Relaxed structures from a DFT study of the reaction SiH2Cl* + H* → SiH2* + HCl(g) (elimination from an adsorbed fragment; the group's Cl leaves with the other site's H, and its Si atom bonds to that site) at neighbouring atoms of two dimers in one row (Ge-SiH2Cl and Ge-H) on otherwise H-covered Si(001)-2×1

They can include metastable forms and reference structures, such as a clean host or a free molecule. Learned potentials proposed many of the starting structures, and made any amorphous part.

A slab (ClGe2H49Si111), relaxed in r2SCAN+rVV10 with the first 64 atoms held:
163
Lattice="15.3748 0 0 0 15.3748 0 0 0 25" pbc="T T F"
H 1.922 0.789 6
H 5.766 0.789 6
H 9.609 0.789 6
H 13.453 0.789 6
H 1.922 3.055 6
H 5.766 3.055 6
H 9.609 3.055 6
H 13.453 3.055 6
H 1.922 4.633 6
H 5.766 4.633 6
H 9.609 4.633 6
H 13.453 4.633 6
H 1.922 6.899 6
H 5.766 6.899 6
H 9.609 6.899 6
H 13.453 6.899 6
H 1.922 8.476 6
H 5.766 8.476 6
H 9.609 8.476 6
H 13.453 8.476 6
H 1.922 10.742 6
H 5.766 10.742 6
H 9.609 10.742 6
H 13.453 10.742 6
H 1.922 12.32 6
H 5.766 12.32 6
H 9.609 12.32 6
H 13.453 12.32 6
H 1.922 14.586 6
H 5.766 14.586 6
H 9.609 14.586 6
H 13.453 14.586 6
Si 1.922 1.922 6.968
Si 5.766 1.922 6.968
Si 9.609 1.922 6.968
Si 13.453 1.922 6.968
Si 1.922 5.766 6.968
Si 5.766 5.766 6.968
Si 9.609 5.766 6.968
Si 13.453 5.766 6.968
Si 1.922 9.609 6.968
Si 5.766 9.609 6.968
Si 9.609 9.609 6.968
Si 13.453 9.609 6.968
Si 1.922 13.453 6.968
Si 5.766 13.453 6.968
Si 9.609 13.453 6.968
Si 13.453 13.453 6.968
Si 0 1.922 8.327
Si 3.844 1.922 8.327
Si 7.687 1.922 8.327
Si 11.531 1.922 8.327
Si 0 5.766 8.327
Si 3.844 5.766 8.327
Si 7.687 5.766 8.327
Si 11.531 5.766 8.327
Si 0 9.609 8.327
Si 3.844 9.609 8.327
Si 7.687 9.609 8.327
Si 11.531 9.609 8.327
Si 0 13.453 8.327
Si 3.844 13.453 8.327
Si 7.687 13.453 8.327
Si 11.531 13.453 8.327
Si 3.876 0 9.683
Si 7.655 0 9.685
Si 11.565 0 9.684
Si 15.342 0 9.684
Si 3.875 3.843 9.683
Si 7.655 3.844 9.684
Si 11.567 3.843 9.682
Si 15.342 3.844 9.684
Si 3.876 7.687 9.683
Si 7.655 7.688 9.684
Si 11.564 7.687 9.684
Si 15.342 7.687 9.684
Si 3.876 11.532 9.684
Si 7.655 11.531 9.685
Si 11.564 11.532 9.684
Si 15.341 11.531 9.685
Si 1.922 0 10.958
Si 9.611 0 10.959
Si 1.922 3.844 10.959
Si 9.613 3.841 10.955
Si 1.921 7.687 10.959
Si 9.61 7.688 10.96
Si 1.921 11.531 10.959
Si 9.61 11.534 10.96
Si 5.764 0.001 11.124
Si 13.453 0.001 11.126
Si 5.764 3.841 11.122
Si 13.453 3.843 11.126
Si 5.765 7.686 11.124
Si 13.452 7.686 11.127
Si 5.765 11.533 11.125
Si 13.452 11.531 11.127
Si 1.921 1.922 12.275
Si 9.61 1.922 12.273
Si 1.921 5.765 12.275
Si 9.612 5.762 12.27
Si 1.921 9.609 12.275
Si 9.611 9.611 12.275
Si 1.921 13.453 12.275
Si 9.608 13.455 12.278
Si 5.764 1.922 12.526
Si 13.452 1.922 12.529
Si 5.761 5.762 12.523
Si 13.452 5.765 12.529
Si 5.759 9.609 12.523
Si 13.451 9.608 12.528
Si 5.762 13.456 12.527
Si 13.452 13.455 12.528
Si 7.795 5.738 13.749
Si 7.792 9.609 13.749
Si 0.109 1.922 13.768
Si 3.734 1.922 13.768
Si 7.795 1.923 13.764
Si 11.421 1.923 13.769
Si 0.109 5.765 13.769
Si 3.734 5.764 13.769
Si 11.419 5.762 13.771
Si 0.109 9.609 13.769
Si 3.733 9.61 13.769
Si 11.421 9.609 13.773
Si 0.108 13.453 13.768
Si 3.733 13.453 13.768
Si 7.792 13.478 13.764
Si 11.423 13.456 13.771
Si 0.717 0 14.988
Si 3.125 0 14.988
Si 8.403 0.011 14.989
Si 10.812 0.003 14.99
Si 0.718 3.843 14.989
Si 3.126 3.843 14.989
Si 8.402 3.836 14.987
Si 10.81 3.842 14.991
Si 0.718 7.687 14.989
Si 3.127 7.687 14.987
Ge 8.386 7.675 15.025
Si 10.837 7.685 15
Si 0.717 11.531 14.988
Si 3.126 11.532 14.989
Ge 8.397 11.538 15.024
Si 10.843 11.533 14.999
H 0.181 0 16.381
H 3.661 0.001 16.382
H 7.863 0.009 16.381
H 11.347 0.005 16.384
H 0.182 3.843 16.382
H 3.663 3.844 16.382
H 7.861 3.844 16.379
H 11.345 3.842 16.385
H 0.184 7.687 16.383
H 3.664 7.687 16.381
H 11.379 7.683 16.389
H 0.181 11.531 16.381
H 3.662 11.531 16.382
H 11.387 11.533 16.388
H 7.841 11.532 16.455
Si 7.381 7.683 17.178
H 6.544 6.473 17.372
H 6.535 8.89 17.355
Cl 8.814 7.701 18.661

A slab (Ge2H48Si111), relaxed in r2SCAN+rVV10 with the first 64 atoms held:
161
Lattice="15.3748 0 0 0 15.3748 0 0 0 25" pbc="T T F"
H 1.922 0.789 6
H 5.766 0.789 6
H 9.609 0.789 6
H 13.453 0.789 6
H 1.922 3.055 6
H 5.766 3.055 6
H 9.609 3.055 6
H 13.453 3.055 6
H 1.922 4.633 6
H 5.766 4.633 6
H 9.609 4.633 6
H 13.453 4.633 6
H 1.922 6.899 6
H 5.766 6.899 6
H 9.609 6.899 6
H 13.453 6.899 6
H 1.922 8.476 6
H 5.766 8.476 6
H 9.609 8.476 6
H 13.453 8.476 6
H 1.922 10.742 6
H 5.766 10.742 6
H 9.609 10.742 6
H 13.453 10.742 6
H 1.922 12.32 6
H 5.766 12.32 6
H 9.609 12.32 6
H 13.453 12.32 6
H 1.922 14.586 6
H 5.766 14.586 6
H 9.609 14.586 6
H 13.453 14.586 6
Si 1.922 1.922 6.968
Si 5.766 1.922 6.968
Si 9.609 1.922 6.968
Si 13.453 1.922 6.968
Si 1.922 5.766 6.968
Si 5.766 5.766 6.968
Si 9.609 5.766 6.968
Si 13.453 5.766 6.968
Si 1.922 9.609 6.968
Si 5.766 9.609 6.968
Si 9.609 9.609 6.968
Si 13.453 9.609 6.968
Si 1.922 13.453 6.968
Si 5.766 13.453 6.968
Si 9.609 13.453 6.968
Si 13.453 13.453 6.968
Si 0 1.922 8.327
Si 3.844 1.922 8.327
Si 7.687 1.922 8.327
Si 11.531 1.922 8.327
Si 0 5.766 8.327
Si 3.844 5.766 8.327
Si 7.687 5.766 8.327
Si 11.531 5.766 8.327
Si 0 9.609 8.327
Si 3.844 9.609 8.327
Si 7.687 9.609 8.327
Si 11.531 9.609 8.327
Si 0 13.453 8.327
Si 3.844 13.453 8.327
Si 7.687 13.453 8.327
Si 11.531 13.453 8.327
Si 15.334 -0.001 9.687
Si 3.877 3.846 9.691
Si 7.653 3.846 9.692
Si 11.546 3.85 9.7
Si 15.334 3.844 9.687
Si 3.873 7.68 9.676
Si 7.657 7.684 9.678
Si 11.584 7.673 9.668
Si 15.349 7.685 9.681
Si 3.873 11.538 9.676
Si 7.657 11.535 9.678
Si 11.584 11.545 9.668
Si 15.349 11.534 9.682
Si 3.877 15.372 9.691
Si 7.653 15.372 9.692
Si 11.546 15.368 9.7
Si 9.63 7.65 10.92
Si 9.63 11.568 10.92
Si 1.916 0 10.959
Si 1.917 3.843 10.959
Si 9.59 3.861 10.997
Si 1.926 7.687 10.959
Si 1.926 11.532 10.959
Si 9.59 15.357 10.997
Si 5.769 3.849 11.141
Si 13.442 3.846 11.134
Si 5.759 7.671 11.108
Si 13.463 7.68 11.12
Si 5.759 11.547 11.108
Si 13.463 11.539 11.12
Si 5.768 15.369 11.142
Si 13.442 15.373 11.134
Si 9.715 9.609 12.132
Si 1.914 1.922 12.276
Si 9.596 1.922 12.29
Si 1.912 5.765 12.275
Si 9.57 5.794 12.336
Si 1.945 9.609 12.274
Si 9.57 13.424 12.336
Si 1.912 13.453 12.275
Si 5.761 1.922 12.537
Si 13.441 1.922 12.535
Si 13.438 5.769 12.539
Si 5.754 9.609 12.459
Si 13.487 9.609 12.501
Si 13.438 13.45 12.539
Si 5.765 5.776 12.554
Si 5.764 13.442 12.554
Si 7.868 9.609 13.477
Si 11.455 9.609 13.706
Si 0.101 1.922 13.77
Si 3.726 1.922 13.771
Si 7.786 1.922 13.784
Si 11.409 1.922 13.783
Si 0.102 5.768 13.772
Si 3.723 5.765 13.768
Si 11.407 5.778 13.797
Si 0.128 9.609 13.758
Si 3.761 9.609 13.77
Si 11.407 13.44 13.797
Si 0.101 13.45 13.772
Si 3.723 13.453 13.768
Si 7.759 5.806 13.875
Si 7.759 13.412 13.874
Si 0.71 -0.001 14.989
Si 3.118 0 14.991
Si 8.389 0.003 15.024
Si 0.71 3.844 14.989
Si 3.118 3.844 14.99
Si 8.389 3.841 15.024
Si 10.801 3.846 15.007
Si 0.723 7.691 14.985
Si 3.132 7.69 14.987
Si 10.835 7.738 14.976
Ge 8.39 7.866 15.035
Ge 8.391 11.353 15.035
Si 0.723 11.527 14.986
Si 3.132 11.529 14.987
Si 10.836 11.48 14.976
Si 10.8 15.372 15.007
H 0.174 0 16.383
H 3.654 0 16.384
H 7.874 0.046 16.424
H 11.339 0.005 16.399
H 0.174 3.844 16.383
H 3.654 3.846 16.384
H 7.874 3.797 16.424
H 11.34 3.84 16.399
H 0.188 7.701 16.379
H 3.666 7.684 16.381
H 11.394 7.785 16.36
H 6.094 9.61 16.447
H 11.395 11.434 16.36
H 0.187 11.516 16.379
H 3.665 11.534 16.382
Si 7.583 9.609 16.547
H 7.95 9.61 17.993
